Relaxed point defects in PbZrO3 (Pbam)

Each is one defect in a periodic cell, named by the atoms that it adds and removes. Nearby atoms may have rearranged, and its site needn't be the most stable one. Unless it was free, the lattice is the bulk crystal's, which may come from another functional.

One interstitial Ne atom (NeO48Pb16Zr16), relaxed in r2SCAN with the lattice free:
81
Lattice="5.961 0.0071 8.296 5.961 0.0071 -8.2961 -17.869 11.8509 0" pbc="T T T"
O 5.961 0.014 -6.584
Zr 4.407 1.447 -6.204
O 0.231 2.826 -6.204
O -6.169 9.048 -6.175
Zr -10.37 10.452 -6.192
O -2.97 5.916 -5.871
O 4.758 1.446 -4.153
Pb -1.816 4.444 -4.223
O -7.617 7.716 -4.157
Pb -7.139 10.071 -4.178
Pb 1.203 1.792 -4.132
O 1.673 4.148 -4.145
Pb -4.117 7.422 -4.102
O -10.695 10.422 -4.149
O -5.962 5.918 -2.412
O -2.979 5.956 -2.419
O 0.012 5.936 -2.193
Zr 4.433 1.413 -2.108
O 0.234 2.813 -2.122
O -2.745 3.109 -2.075
O 3.204 3.09 -2.058
Zr -4.503 4.488 -2.098
Zr 1.421 4.495 -2.073
Zr -7.395 7.372 -2.095
Zr -1.402 7.374 -2.073
O -9.157 8.747 -2.077
O -3.17 8.796 -2.052
O -6.165 9.031 -2.098
Zr -10.346 10.422 -2.097
O 2.98 0.009 -2.042
O 8.945 0.012 -2.003
O -11.906 11.846 -1.724
Pb 1.092 1.488 -0.003
Pb 7.087 1.566 -0.003
O 4.616 1.725 -0.003
O -1.33 1.778 -0.003
Pb 4.058 4.012 -0.003
Pb -1.808 4.123 -0.003
O -4.147 4.351 -0.003
O 1.707 4.435 -0.003
Ne -5.937 5.941 -0.003
O -1.675 7.442 -0.003
O -7.762 7.489 -0.003
Pb -10.098 7.733 -0.003
Pb -4.024 7.871 -0.003
O -10.572 10.08 -0.003
O -4.594 10.153 -0.003
Pb -7.059 10.323 -0.003
Pb -12.992 10.366 -0.003
O -11.906 11.846 1.718
O 2.98 0.009 2.036
O 8.945 0.012 1.997
O -3.17 8.796 2.046
Zr 4.433 1.413 2.102
O 0.234 2.813 2.116
O -2.745 3.109 2.068
O 3.204 3.09 2.052
Zr -4.503 4.488 2.092
Zr 1.421 4.495 2.066
Zr -7.395 7.372 2.089
Zr -1.402 7.374 2.067
O -9.157 8.747 2.071
O -6.165 9.031 2.091
Zr -10.346 10.422 2.091
O 0.012 5.936 2.187
O -5.962 5.918 2.406
O -2.979 5.956 2.413
O 4.758 1.446 4.147
Pb 1.203 1.792 4.126
O 1.673 4.148 4.139
Pb -4.117 7.422 4.096
O -10.695 10.422 4.143
Pb -1.816 4.444 4.217
O -7.617 7.716 4.151
Pb -7.139 10.071 4.172
O -2.97 5.916 5.865
Zr 4.407 1.447 6.197
O 0.231 2.826 6.198
O -6.169 9.048 6.169
Zr -10.37 10.452 6.186
O 5.961 0.014 6.578
